Relaxed point defects in V2N (P-31m)

Each is one defect in a periodic cell, named by the atoms that it adds and removes. Nearby atoms may have rearranged, and its site needn't be the most stable one. Unless it was free, the lattice is the bulk crystal's, which may come from another functional.

Cu in place of one V atom (CuN24V47), relaxed in r2SCAN:
72
Lattice="-9.748 0 0 4.874 -8.442 0 -2.437 4.221 9.0376" pbc="T T T"
N -2.44 -4.223 0.005
N 2.434 -4.219 0.007
N -4.904 0.001 0.023
Cu -8.054 0 0.979
V -0.839 -7.004 1.143
V 4.049 -7.033 1.09
V -3.247 -5.669 1.108
V 1.624 -5.638 1.115
V -5.656 -4.234 1.105
V -0.781 -4.208 1.102
V -8.12 -2.772 1.108
V -3.252 -2.802 1.112
V -5.713 -1.435 1.144
V -0.825 -1.411 1.091
V -3.253 0 1.106
N -2.419 -7.004 2.305
N 2.438 -7.039 2.254
N -4.865 -5.651 2.253
N 0.012 -5.616 2.265
N -4.863 -2.826 2.264
N 0.009 -2.791 2.253
N -7.293 -1.437 2.304
N -2.436 -1.403 2.255
V -6.48 -5.65 3.401
V -1.576 -5.619 3.435
V -4.073 -4.233 3.404
V 0.805 -4.208 3.404
V -6.454 -2.824 3.433
V -1.605 -2.792 3.403
V -8.884 -1.43 3.426
V -4.045 -1.426 3.416
V -6.495 -0.001 3.394
V -1.628 0.001 3.4
V -8.883 1.431 3.427
V -4.045 1.423 3.417
N -2.437 -4.211 4.519
N 2.438 -4.231 4.523
N -9.737 0.002 4.518
N -4.875 -0.002 4.522
V -3.26 -5.637 5.628
V 1.609 -5.647 5.627
V -5.67 -4.229 5.627
V -0.801 -4.214 5.63
V -3.262 -2.796 5.626
V 1.609 -2.802 5.628
V -5.701 -1.428 5.628
V -0.829 -1.416 5.623
V -8.115 -0.004 5.649
V -3.24 0.004 5.634
V -5.711 1.426 5.618
V -0.82 1.418 5.634
N -4.883 -2.811 6.776
N -0.019 -2.802 6.773
N -7.316 -1.42 6.789
N -2.444 -1.402 6.775
N -7.318 1.406 6.781
N -2.443 1.416 6.783
N -9.756 2.807 6.78
N -4.894 2.806 6.769
V -4.032 -4.221 7.865
V 0.732 -4.221 7.909
V -6.502 -2.817 7.944
V -1.635 -2.788 7.938
V -4.063 -1.418 7.926
V 0.811 -1.425 7.929
V -6.522 -0.003 7.934
V -1.645 0.002 7.931
V -8.937 1.419 7.93
V -4.062 1.422 7.924
V -6.507 2.789 7.94
V -1.631 2.814 7.943
N 2.361 -4.222 8.988

Cu in place of one N atom (CuN23V48), relaxed in r2SCAN:
72
Lattice="-9.748 0 0 4.874 -8.442 0 -2.437 4.221 9.0376" pbc="T T T"
V 3.829 -7.122 0.938
V -3.053 -5.788 0.932
V -5.636 -3.974 0.932
V -0.768 -7.041 1.14
V 1.625 -5.615 1.114
V -0.771 -4.222 1.1
V -8.14 -2.776 1.099
V -3.233 -2.812 1.111
V -5.696 -1.363 1.138
V -0.829 -1.442 1.097
V -8.126 -0.007 1.113
V -3.278 -0.03 1.139
N -2.391 -7.057 2.262
N 2.396 -7.059 2.261
Cu -4.868 -5.625 2.261
N 0.004 -5.609 2.261
N -4.87 -2.764 2.259
N 0.002 -2.813 2.261
N -7.322 -1.414 2.261
N -2.419 -1.413 2.26
V -1.615 -5.615 3.411
V 0.774 -4.218 3.424
V -6.506 -2.813 3.408
V -1.605 -2.777 3.421
V -8.911 -1.441 3.422
V -4.045 -1.365 3.381
V -6.465 -0.031 3.383
V -1.613 -0.006 3.408
V -4.102 1.397 3.382
V 3.057 -5.787 3.583
V -4.103 -3.971 3.59
V -8.696 1.326 3.589
N -2.417 -4.209 4.547
N 2.422 -4.21 4.543
N -4.869 0 4.538
N 0.003 -0.016 4.543
V -3.26 -5.638 5.639
V -5.667 -4.211 5.64
V -0.791 -4.22 5.634
V 1.613 -2.8 5.632
V -5.691 -1.441 5.607
V -0.805 -1.428 5.633
V -3.207 0.011 5.609
V -10.566 1.425 5.64
V -5.714 1.43 5.61
V 1.607 -5.634 5.664
V -3.235 -2.786 5.661
V -8.103 -0.013 5.658
N -4.867 -2.81 6.779
N 0.001 -2.813 6.781
N -7.296 -1.419 6.778
N -2.409 -1.391 6.779
N -7.306 1.41 6.779
N -2.436 1.408 6.778
N -9.751 2.833 6.781
N -4.901 2.799 6.779
V 0.798 -4.234 7.895
V -6.48 -2.803 7.919
V -1.594 -2.783 7.95
V -8.923 -1.421 7.919
V -4.03 -1.408 7.897
V -6.512 -0.004 7.92
V -1.639 0.017 7.926
V -8.937 1.431 7.901
V -4.05 1.425 7.925
V -6.493 2.778 7.949
V -1.618 2.796 7.927
V -4.093 -4.208 7.951
N -2.434 -4.217 9.021
N -4.854 0.011 9.012
N -0.012 0.011 9.016
N -2.435 4.203 9.015

Al in place of one V atom (AlN24V47), relaxed in r2SCAN:
72
Lattice="-9.748 0 0 4.874 -8.442 0 -2.437 4.221 9.0376" pbc="T T T"
N -2.438 -4.22 0
N 2.436 -4.222 0
N -4.862 0 0.003
V -0.828 -7.019 1.114
V 4.044 -7.015 1.098
V -3.257 -5.626 1.124
V 1.617 -5.643 1.111
V -5.664 -4.22 1.107
V -0.79 -4.222 1.106
V -3.258 -2.798 1.11
V 1.618 -2.816 1.124
V -5.702 -1.422 1.114
V -0.831 -1.427 1.097
Al -8.107 0 1.074
V -3.239 0.001 1.113
N -2.427 -7.036 2.266
N 2.439 -7.036 2.262
N -4.88 -5.633 2.26
N 0.005 -5.623 2.265
N -4.869 -2.819 2.265
N -0.006 -2.81 2.26
N -7.301 -1.407 2.266
N -2.436 -1.405 2.263
V -1.611 -5.645 3.41
V 3.26 -5.645 3.41
V -4.08 -4.227 3.407
V 0.795 -4.216 3.405
V -6.486 -2.798 3.41
V -1.614 -2.798 3.41
V -8.91 -1.42 3.408
V -4.049 -1.426 3.413
V -6.488 -0.001 3.412
V -1.637 0.001 3.412
V -8.908 1.419 3.408
V -4.05 1.424 3.413
N -2.438 -4.22 4.516
N 2.437 -4.222 4.518
N -9.741 0.001 4.519
N -4.867 -0.001 4.525
V -3.257 -5.64 5.628
V 1.615 -5.644 5.627
V -5.671 -4.223 5.628
V -0.799 -4.218 5.627
V -3.259 -2.8 5.63
V 1.615 -2.798 5.624
V -5.693 -1.422 5.633
V -0.825 -1.421 5.625
V -8.11 -0.001 5.636
V -3.233 0.001 5.632
V -10.567 1.421 5.632
V -5.7 1.424 5.627
N -4.875 -2.816 6.781
N -0.006 -2.809 6.772
N -7.311 -1.416 6.784
N -2.439 -1.406 6.777
N -7.313 1.407 6.778
N -2.436 1.416 6.783
N -9.75 2.814 6.78
N -4.88 2.811 6.772
V -4.056 -4.222 7.909
V 0.774 -4.221 7.916
V -6.49 -2.803 7.94
V -1.617 -2.795 7.929
V -4.055 -1.424 7.932
V 0.816 -1.422 7.926
V -6.516 -0.002 7.927
V -1.641 0.002 7.927
V -8.93 1.423 7.931
V -4.057 1.42 7.926
V -11.364 2.803 7.94
V -6.491 2.793 7.931
N 2.383 -4.221 9.008

Al in place of one N atom (AlN23V48), relaxed in r2SCAN:
72
Lattice="-9.748 0 0 4.874 -8.442 0 -2.437 4.221 9.0376" pbc="T T T"
Al -9.747 0.007 0.926
V -5.995 -6.492 0.978
V -1.114 -1.94 0.982
V -7.504 -0.001 0.982
V -0.697 -7.016 1.104
V -3.297 -5.713 1.093
V 1.554 -5.534 1.101
V -0.85 -4.326 1.106
V -5.725 -4.109 1.101
V -3.317 -2.9 1.104
V -8.168 -2.729 1.096
V -5.569 -1.423 1.106
V -3.145 0.003 1.093
N -2.368 -7.023 2.279
N 2.398 -6.981 2.279
N -4.894 -5.563 2.279
N 0.004 -5.628 2.333
N -0.018 -2.874 2.281
N -4.869 -2.814 2.333
N -2.474 -1.457 2.279
N -7.243 -1.418 2.281
V -8.94 -1.391 3.314
V -1.603 0.003 3.306
V -8.942 1.394 3.306
V -1.612 -5.662 3.432
V -6.495 -5.627 3.444
V -4.09 -4.23 3.436
V 0.783 -4.211 3.435
V -6.486 -2.779 3.435
V -1.62 -2.815 3.442
V -4.032 -1.431 3.432
V -6.494 -0.001 3.442
V -4.032 1.431 3.436
N -7.314 -4.207 4.534
N -2.433 -4.232 4.533
N -9.749 0.01 4.478
N -4.86 -0.005 4.533
V -3.257 -5.654 5.624
V 1.615 -5.635 5.63
V -5.669 -4.212 5.63
V -0.787 -4.226 5.638
V -8.138 -2.782 5.62
V -3.252 -2.805 5.632
V -5.687 -1.428 5.638
V -0.825 -1.42 5.573
V -8.099 0.008 5.573
V -3.216 -0.002 5.624
V -10.574 1.439 5.579
V -5.686 1.418 5.632
N -4.872 -2.825 6.773
N 0.009 -2.798 6.75
N -7.322 -1.403 6.75
N -2.424 -1.407 6.765
N -7.311 1.4 6.765
N -2.435 1.419 6.753
N -9.753 2.822 6.753
N -4.859 2.811 6.774
V -3.972 -4.225 7.864
V 0.804 -4.212 7.929
V -6.495 -2.798 7.929
V -1.571 -2.769 7.922
V -4.038 -1.469 7.928
V -8.981 -1.321 7.851
V -6.557 -0.02 7.922
V -1.683 0.022 7.918
V -4.097 1.332 7.864
V -8.919 1.473 7.918
V -11.363 2.804 7.925
V -6.45 2.766 7.928
N -2.341 -4.22 9.018
N -4.916 -0.079 9.018
N -9.792 0.084 9.014

Be in place of one V atom (BeN24V47), relaxed in r2SCAN:
72
Lattice="-9.748 0 0 4.874 -8.442 0 -2.437 4.221 9.0376" pbc="T T T"
N -4.877 0 0.004
N -9.7 0 0.06
V -0.866 -7.021 1.107
V 4.046 -7.032 1.107
V -3.266 -5.63 1.108
V 1.609 -5.646 1.108
V -5.669 -4.222 1.106
V -0.795 -4.22 1.104
V -3.267 -2.794 1.106
V 1.608 -2.811 1.108
V -5.74 -1.418 1.107
V -0.827 -1.411 1.107
V -3.248 0.001 1.109
Be -7.985 0.001 1.157
N -2.483 -7.078 2.218
N -7.357 -1.364 2.217
N 2.432 -7.038 2.262
N -4.881 -5.637 2.255
N -0.009 -5.631 2.256
N -4.884 -2.809 2.255
N -0.007 -2.806 2.254
N -2.443 -1.404 2.262
V -1.628 -5.656 3.392
V 3.254 -5.64 3.402
V -4.091 -4.222 3.406
V 0.786 -4.22 3.408
V -6.504 -2.786 3.393
V -1.619 -2.802 3.402
V -8.913 -1.428 3.412
V -4.061 -1.423 3.407
V -6.512 -0.001 3.396
V -1.638 0 3.412
V -8.912 1.426 3.414
V -4.063 1.423 3.406
N -7.311 -4.215 4.512
N -2.438 -4.226 4.507
N -9.741 0 4.522
N -4.879 0 4.519
V -3.254 -5.643 5.622
V 1.623 -5.642 5.634
V -5.667 -4.222 5.619
V -0.795 -4.22 5.623
V -8.126 -2.797 5.63
V -3.255 -2.8 5.625
V -5.693 -1.423 5.631
V -0.819 -1.425 5.63
V -8.106 -0.007 5.639
V -3.233 0.007 5.63
V -10.563 1.421 5.637
V -5.697 1.429 5.624
N -4.874 -2.813 6.777
N 0.002 -2.818 6.779
N -7.302 -1.428 6.798
N -2.438 -1.406 6.772
N -7.31 1.407 6.776
N -2.429 1.426 6.794
N -9.748 2.813 6.779
N -4.871 2.817 6.778
V -4.042 -4.221 7.881
V 0.799 -4.221 7.937
V -1.616 -2.797 7.927
V -4.053 -1.417 7.927
V 0.827 -1.436 7.936
V -6.514 -0.001 7.924
V -1.638 0 7.921
V -8.929 1.418 7.929
V -4.045 1.433 7.933
V -6.488 2.795 7.93
V -6.464 -2.819 7.981
V -11.34 2.819 7.979
N -4.877 0.008 9.033
N -0.003 -0.008 9.034

Be in place of one N atom (BeN23V48), relaxed in r2SCAN:
72
Lattice="-9.748 0 0 4.874 -8.442 0 -2.437 4.221 9.0376" pbc="T T T"
V 3.927 -7.058 1.025
V -3.16 -5.731 1.025
V -5.633 -4.088 1.024
V -0.79 -7.031 1.128
V 1.631 -5.619 1.117
V -0.777 -4.222 1.104
V -8.135 -2.781 1.104
V -3.241 -2.814 1.114
V -5.694 -1.387 1.128
V -0.827 -1.434 1.103
V -8.125 0.002 1.115
V -3.258 -0.016 1.129
N 2.411 -7.05 2.261
N -2.405 -7.048 2.26
Be -4.873 -5.628 2.261
N 0.004 -5.616 2.261
N -4.869 -2.78 2.261
N 0.003 -2.812 2.261
N -7.316 -1.41 2.261
N -2.425 -1.41 2.261
V -1.62 -5.621 3.407
V 0.781 -4.22 3.418
V -6.498 -2.816 3.406
V -1.608 -2.783 3.417
V -8.913 -1.434 3.417
V -4.046 -1.39 3.393
V -6.485 -0.016 3.393
V -1.614 0.001 3.405
V -4.08 1.407 3.392
V 3.162 -5.733 3.496
V -4.106 -4.092 3.496
V -8.794 1.387 3.497
N -2.423 -4.213 4.535
N 2.43 -4.213 4.533
N -4.87 0.001 4.528
N 0.003 -0.009 4.532
V -3.259 -5.64 5.632
V 1.614 -5.637 5.642
V -5.665 -4.215 5.631
V -0.79 -4.22 5.632
V -3.246 -2.791 5.641
V 1.615 -2.796 5.63
V -5.69 -1.432 5.618
V -0.814 -1.425 5.631
V -8.102 -0.003 5.639
V -3.219 0.008 5.62
V -10.566 1.426 5.631
V -5.705 1.428 5.619
N -4.869 -2.811 6.779
N 0.003 -2.812 6.782
N -7.303 -1.411 6.778
N -2.424 -1.399 6.779
N -7.307 1.409 6.779
N -2.434 1.409 6.777
N -9.747 2.823 6.781
N -4.884 2.808 6.779
V -4.085 -4.212 7.941
V 0.799 -4.226 7.917
V -6.482 -2.798 7.928
V -1.602 -2.792 7.939
V -8.923 -1.422 7.928
V -4.04 -1.415 7.918
V -6.514 -0.002 7.927
V -1.641 0.008 7.928
V -8.928 1.427 7.92
V -4.05 1.426 7.927
V -6.49 2.787 7.94
V -1.614 2.796 7.929
N -2.434 -4.218 9.03
N -4.86 0.008 9.024
N -0.006 0.007 9.026
N -2.433 4.211 9.026

Nb in place of one V atom (N24NbV47), relaxed in r2SCAN:
72
Lattice="-9.748 0 0 4.874 -8.442 0 -2.437 4.221 9.0376" pbc="T T T"
N -7.307 -4.219 0
N -2.433 -4.22 0
V -5.707 -6.995 1.091
V -0.786 -7.007 1.115
V -3.247 -5.607 1.137
V 1.625 -5.639 1.114
V -5.661 -4.217 1.11
V -0.787 -4.22 1.11
V -3.249 -2.799 1.114
V 1.627 -2.831 1.137
V -5.659 -1.43 1.115
V -0.833 -1.442 1.09
Nb -8.103 0.002 1.084
V -3.225 0.002 1.112
N -2.392 -6.987 2.311
N 2.444 -7.034 2.261
N -4.872 -5.627 2.266
N 0.015 -5.62 2.269
N -4.858 -2.819 2.269
N 0.001 -2.81 2.265
N -7.267 -1.45 2.311
N -2.429 -1.404 2.261
V -6.483 -5.645 3.411
V -1.59 -5.623 3.43
V -4.065 -4.219 3.41
V 0.807 -4.219 3.407
V -6.464 -2.815 3.429
V -1.609 -2.792 3.413
V -8.918 -1.434 3.434
V -4.038 -1.419 3.414
V -6.492 0.001 3.426
V -1.627 0.002 3.404
V -8.917 1.439 3.433
V -4.038 1.422 3.416
N -2.433 -4.211 4.526
N 2.439 -4.227 4.524
N -9.743 0.003 4.52
N -4.863 0.001 4.525
V -3.257 -5.638 5.63
V 1.61 -5.645 5.62
V -5.67 -4.223 5.63
V -0.796 -4.215 5.632
V -3.257 -2.796 5.63
V 1.61 -2.798 5.621
V -5.695 -1.42 5.628
V -0.827 -1.413 5.629
V -8.109 0.008 5.636
V -3.232 -0.004 5.632
V -5.698 1.42 5.632
V -0.824 1.42 5.626
N -4.874 -2.813 6.773
N -0.007 -2.802 6.77
N -7.319 -1.396 6.768
N -2.441 -1.405 6.786
N -7.314 1.41 6.785
N -2.445 1.398 6.769
N -9.748 2.813 6.773
N -4.881 2.809 6.77
V -4.054 -4.22 7.906
V 0.767 -4.218 7.905
V -6.512 -2.794 7.882
V -1.615 -2.792 7.93
V -4.058 -1.434 7.939
V 0.813 -1.41 7.922
V -6.521 -0.001 7.936
V -1.649 0.004 7.936
V -8.931 1.436 7.938
V -4.062 1.414 7.923
V -6.488 2.796 7.93
V -1.639 2.797 7.882
N -2.427 -4.219 9.036
N 2.365 -4.219 8.972

Nb in place of one N atom (N23NbV48), relaxed in r2SCAN:
72
Lattice="-9.748 0 0 4.874 -8.442 0 -2.437 4.221 9.0376" pbc="T T T"
Nb -9.747 0.009 0.912
V -5.983 -6.514 0.961
V -1.104 -1.919 0.965
V -7.527 0.001 0.965
V -0.705 -7.017 1.108
V -3.286 -5.696 1.119
V 1.56 -5.543 1.102
V -0.847 -4.317 1.109
V -5.721 -4.119 1.102
V -3.311 -2.894 1.108
V -8.161 -2.741 1.114
V -5.579 -1.421 1.109
V -3.165 0.001 1.119
N -2.379 -7.025 2.288
N 2.404 -6.99 2.288
N -4.89 -5.573 2.288
N 0.005 -5.627 2.321
N -0.013 -2.862 2.288
N -4.871 -2.814 2.321
N -7.256 -1.416 2.288
N -2.468 -1.448 2.288
V -6.496 -5.625 3.438
V -1.608 -5.648 3.421
V -4.081 -4.22 3.426
V 0.79 -4.22 3.425
V -6.481 -2.79 3.425
V -1.621 -2.815 3.436
V -8.922 -1.423 3.389
V -4.046 -1.428 3.421
V -6.493 0 3.436
V -1.646 0.003 3.386
V -8.921 1.432 3.386
V -4.046 1.428 3.426
N -7.313 -4.21 4.529
N -2.431 -4.229 4.527
N -9.749 0.01 4.5
N -4.863 -0.005 4.527
V -3.248 -5.652 5.617
V 1.616 -5.639 5.621
V -5.666 -4.215 5.621
V -0.785 -4.223 5.633
V -8.132 -2.791 5.616
V -3.246 -2.796 5.625
V -5.691 -1.428 5.633
V -0.827 -1.414 5.597
V -8.103 0.013 5.597
V -3.223 -0.009 5.617
V -10.571 1.433 5.605
V -5.697 1.417 5.625
N 0.003 -2.794 6.743
N -7.323 -1.396 6.743
N -2.445 1.407 6.744
N -9.737 2.825 6.744
N -4.859 -2.823 6.756
N -2.429 -1.407 6.771
N -7.308 1.404 6.771
N -4.867 2.8 6.756
V -3.945 -4.223 7.844
V -8.991 -1.303 7.834
V -4.112 1.309 7.844
V 0.781 -4.215 7.879
V -6.481 -2.78 7.878
V -1.568 -2.765 7.931
V -4.039 -1.474 7.933
V -6.562 -0.021 7.931
V -1.686 0.024 7.923
V -8.918 1.476 7.923
V -11.351 2.785 7.879
V -6.445 2.765 7.933
N -2.343 -4.22 9.02
N -4.915 -0.077 9.02
N -9.79 0.081 9.015

Pd in place of one V atom (N24PdV47), relaxed in r2SCAN:
72
Lattice="-9.748 0 0 4.874 -8.442 0 -2.437 4.221 9.0376" pbc="T T T"
N -2.438 -4.224 0.009
N 2.435 -4.218 0.01
N -4.906 0.001 0.029
Pd -8.048 0 0.942
V 4.046 -7.035 1.083
V -3.235 -5.668 1.111
V 1.628 -5.637 1.117
V -5.653 -4.24 1.105
V -0.777 -4.201 1.103
V -8.109 -2.773 1.112
V -3.245 -2.805 1.115
V -0.827 -1.408 1.085
V -3.251 0 1.101
V -0.826 -7 1.155
V -5.698 -1.439 1.156
N 2.442 -7.04 2.249
N -2.432 -1.402 2.249
N -4.858 -5.659 2.251
N 0.023 -5.608 2.266
N -4.851 -2.835 2.265
N 0.017 -2.782 2.253
N -2.389 -6.932 2.362
N -7.262 -1.51 2.362
V -6.475 -5.656 3.402
V -4.062 -4.239 3.403
V 0.815 -4.203 3.402
V -1.599 -2.786 3.405
V -8.878 -1.433 3.443
V -4.037 -1.424 3.413
V -6.495 0 3.379
V -1.625 0.001 3.394
V -8.879 1.435 3.441
V -4.037 1.42 3.415
V -1.544 -5.593 3.462
V -6.422 -2.85 3.459
N -2.438 -4.2 4.527
N 2.437 -4.242 4.531
N -9.74 0.003 4.518
N -4.878 -0.003 4.515
V 1.6 -5.652 5.623
V -3.267 -5.631 5.633
V -5.68 -4.233 5.641
V -0.807 -4.211 5.635
V -3.268 -2.792 5.628
V 1.601 -2.809 5.629
V -5.708 -1.429 5.62
V -0.835 -1.409 5.622
V -3.247 0.002 5.632
V -5.72 1.42 5.611
V -0.825 1.419 5.631
V -8.121 -0.002 5.655
N -4.888 -2.806 6.775
N -0.029 -2.794 6.766
N -7.326 -1.409 6.779
N -2.448 -1.399 6.777
N -7.322 1.405 6.783
N -2.454 1.403 6.774
N -9.76 2.801 6.782
N -4.905 2.798 6.759
V -3.996 -4.219 7.844
V 0.697 -4.223 7.89
V -6.53 -2.811 7.909
V -1.642 -2.783 7.939
V -4.071 -1.416 7.925
V 0.803 -1.421 7.925
V -6.525 -0.001 7.941
V -1.649 0.001 7.938
V -8.944 1.417 7.93
V -4.072 1.418 7.919
V -6.514 2.785 7.94
V -1.658 2.807 7.91
N 2.318 -4.222 8.951

Pd in place of one N atom (N23PdV48), relaxed in r2SCAN:
72
Lattice="-9.748 0 0 4.874 -8.442 0 -2.437 4.221 9.0376" pbc="T T T"
V -5.979 -6.52 0.952
V -1.103 -1.915 0.958
Pd -9.745 0.004 1.02
V -7.531 0.002 0.958
V -0.703 -7.011 1.101
V -3.286 -5.696 1.103
V 1.554 -5.546 1.099
V -0.841 -4.321 1.101
V -5.716 -4.115 1.099
V -3.318 -2.892 1.101
V -8.16 -2.743 1.103
V -5.578 -1.428 1.101
V -3.165 0.002 1.103
N -2.389 -7.019 2.277
N 2.406 -7.001 2.277
N -4.881 -5.581 2.277
N 0.004 -5.626 2.328
N -0.006 -2.857 2.278
N -4.871 -2.813 2.328
N -7.263 -1.419 2.278
N -2.468 -1.437 2.277
V -1.611 -5.655 3.423
V -6.497 -5.623 3.415
V -4.089 -4.225 3.426
V 0.784 -4.214 3.426
V -6.483 -2.782 3.427
V -1.625 -2.817 3.413
V -8.921 -1.424 3.386
V -4.039 -1.429 3.423
V -6.489 0.002 3.413
V -1.645 0.001 3.383
V -8.919 1.429 3.383
V -4.038 1.433 3.427
N -7.312 -4.211 4.524
N -2.435 -4.229 4.524
N -9.747 0.007 4.496
N -4.861 -0.002 4.524
V -3.253 -5.65 5.618
V 1.618 -5.641 5.62
V -5.665 -4.218 5.62
V -0.789 -4.221 5.622
V -8.131 -2.793 5.619
V -3.251 -2.793 5.621
V -5.691 -1.423 5.622
V -0.823 -1.419 5.596
V -8.101 0.007 5.596
V -3.221 -0.003 5.618
V -10.568 1.427 5.598
V -5.697 1.423 5.621
N -4.874 -2.823 6.761
N 0.01 -2.807 6.752
N -7.316 -1.408 6.752
N -2.429 -1.406 6.768
N -7.309 1.404 6.768
N -2.437 1.419 6.753
N -9.751 2.824 6.753
N -4.86 2.813 6.761
V -3.972 -4.221 7.863
V 0.792 -4.217 7.905
V -6.486 -2.792 7.905
V -1.573 -2.768 7.926
V -4.042 -1.468 7.927
V -8.977 -1.327 7.859
V -6.557 -0.018 7.926
V -1.683 0.021 7.923
V -4.099 1.334 7.864
V -8.918 1.471 7.923
V -11.356 2.794 7.907
V -6.449 2.771 7.927
N -2.347 -4.22 9.018
N -4.913 -0.073 9.018
N -9.788 0.078 9.016

Rh in place of one V atom (N24RhV47), relaxed in r2SCAN:
72
Lattice="-9.748 0 0 4.874 -8.442 0 -2.437 4.221 9.0376" pbc="T T T"
N -7.309 -4.218 0.009
N -2.435 -4.22 0.009
N -4.902 0.003 0.026
V -0.824 -7 1.141
V 4.059 -7.041 1.096
V -3.237 -5.669 1.099
V 1.626 -5.638 1.113
V -5.658 -4.236 1.108
V -0.782 -4.202 1.106
V -8.111 -2.767 1.099
V -3.247 -2.8 1.112
V -5.697 -1.437 1.141
V -0.814 -1.397 1.099
Rh -8.139 0.003 1.062
V -3.242 0.001 1.1
N 2.445 -7.036 2.248
N -2.429 -1.402 2.249
N -2.405 -6.956 2.329
N -4.855 -5.647 2.252
N 0.019 -5.613 2.262
N -4.855 -2.826 2.261
N 0.02 -2.791 2.253
N -7.279 -1.481 2.329
V -6.475 -5.649 3.403
V -4.058 -4.23 3.404
V 0.819 -4.207 3.404
V -1.6 -2.79 3.406
V -8.896 -1.43 3.433
V -4.038 -1.421 3.41
V -6.495 0.002 3.389
V -1.629 0.003 3.398
V -8.897 1.436 3.433
V -4.037 1.423 3.411
V -1.551 -5.603 3.453
V -6.427 -2.835 3.451
N -2.432 -4.204 4.529
N 2.444 -4.234 4.529
N -9.743 0.004 4.518
N -4.871 0 4.515
V -3.259 -5.632 5.636
V 1.612 -5.646 5.628
V -5.671 -4.226 5.636
V -0.797 -4.214 5.634
V -3.26 -2.792 5.63
V 1.613 -2.808 5.634
V -5.7 -1.426 5.621
V -0.824 -1.411 5.624
V -8.109 -0.002 5.642
V -3.238 0.005 5.631
V -10.566 1.422 5.632
V -5.707 1.422 5.615
N -4.877 -2.806 6.775
N -0.014 -2.8 6.771
N -7.317 -1.405 6.779
N -2.439 -1.399 6.777
N -7.313 1.406 6.78
N -2.443 1.405 6.777
N -9.75 2.807 6.78
N -4.889 2.806 6.766
V -4.031 -4.217 7.878
V 0.719 -4.22 7.902
V -6.506 -2.802 7.918
V -1.634 -2.79 7.935
V -4.061 -1.41 7.925
V 0.813 -1.419 7.926
V -6.52 0.005 7.939
V -1.643 -0.001 7.937
V -8.933 1.416 7.928
V -4.062 1.421 7.922
V -6.508 2.795 7.936
V -1.633 2.804 7.919
N 2.378 -4.22 8.979

Rh in place of one N atom (N23RhV48), relaxed in r2SCAN:
72
Lattice="-9.748 0 0 4.874 -8.442 0 -2.437 4.221 9.0376" pbc="T T T"
V -5.959 -6.555 0.97
V -1.082 -1.879 0.974
Rh -9.746 0.005 0.975
V -7.572 0.002 0.974
V -0.707 -7.006 1.101
V -3.281 -5.687 1.106
V 1.552 -5.551 1.098
V -0.835 -4.321 1.102
V -5.709 -4.116 1.098
V -3.32 -2.886 1.101
V -8.155 -2.752 1.105
V -5.582 -1.433 1.102
V -3.176 0.002 1.106
N -2.384 -7.018 2.272
N 2.402 -6.997 2.272
N -4.882 -5.575 2.272
N 0.004 -5.626 2.33
N -0.007 -2.862 2.273
N -4.871 -2.813 2.33
N -7.259 -1.421 2.273
N -2.471 -1.44 2.272
V -1.611 -5.656 3.423
V -6.498 -5.621 3.418
V -4.089 -4.226 3.427
V 0.783 -4.213 3.427
V -6.484 -2.781 3.427
V -1.625 -2.819 3.415
V -8.925 -1.417 3.371
V -4.037 -1.429 3.423
V -6.487 0.002 3.415
V -1.637 0.002 3.368
V -8.924 1.422 3.368
V -4.037 1.433 3.427
N -7.314 -4.208 4.525
N -2.436 -4.231 4.525
N -9.747 0.007 4.49
N -4.859 -0.002 4.525
V -3.253 -5.649 5.622
V 1.618 -5.639 5.623
V -5.667 -4.217 5.623
V -0.791 -4.222 5.626
V -8.131 -2.793 5.623
V -3.251 -2.796 5.623
V -5.689 -1.422 5.626
V -0.823 -1.419 5.593
V -8.101 0.007 5.593
V -3.223 -0.003 5.622
V -10.568 1.427 5.595
V -5.695 1.421 5.623
N -4.873 -2.822 6.764
N 0.009 -2.806 6.754
N -7.316 -1.407 6.754
N -2.428 -1.407 6.768
N -7.309 1.403 6.768
N -2.435 1.419 6.755
N -9.752 2.822 6.755
N -4.86 2.813 6.764
V -3.97 -4.222 7.86
V 0.784 -4.216 7.914
V -6.482 -2.784 7.913
V -1.575 -2.77 7.926
V -4.041 -1.465 7.928
V -8.978 -1.326 7.854
V -6.555 -0.017 7.926
V -1.679 0.019 7.922
V -4.1 1.331 7.86
V -8.918 1.468 7.922
V -11.352 2.788 7.914
V -6.452 2.771 7.928
N -2.358 -4.22 9.02
N -4.908 -0.064 9.02
N -9.783 0.068 9.017
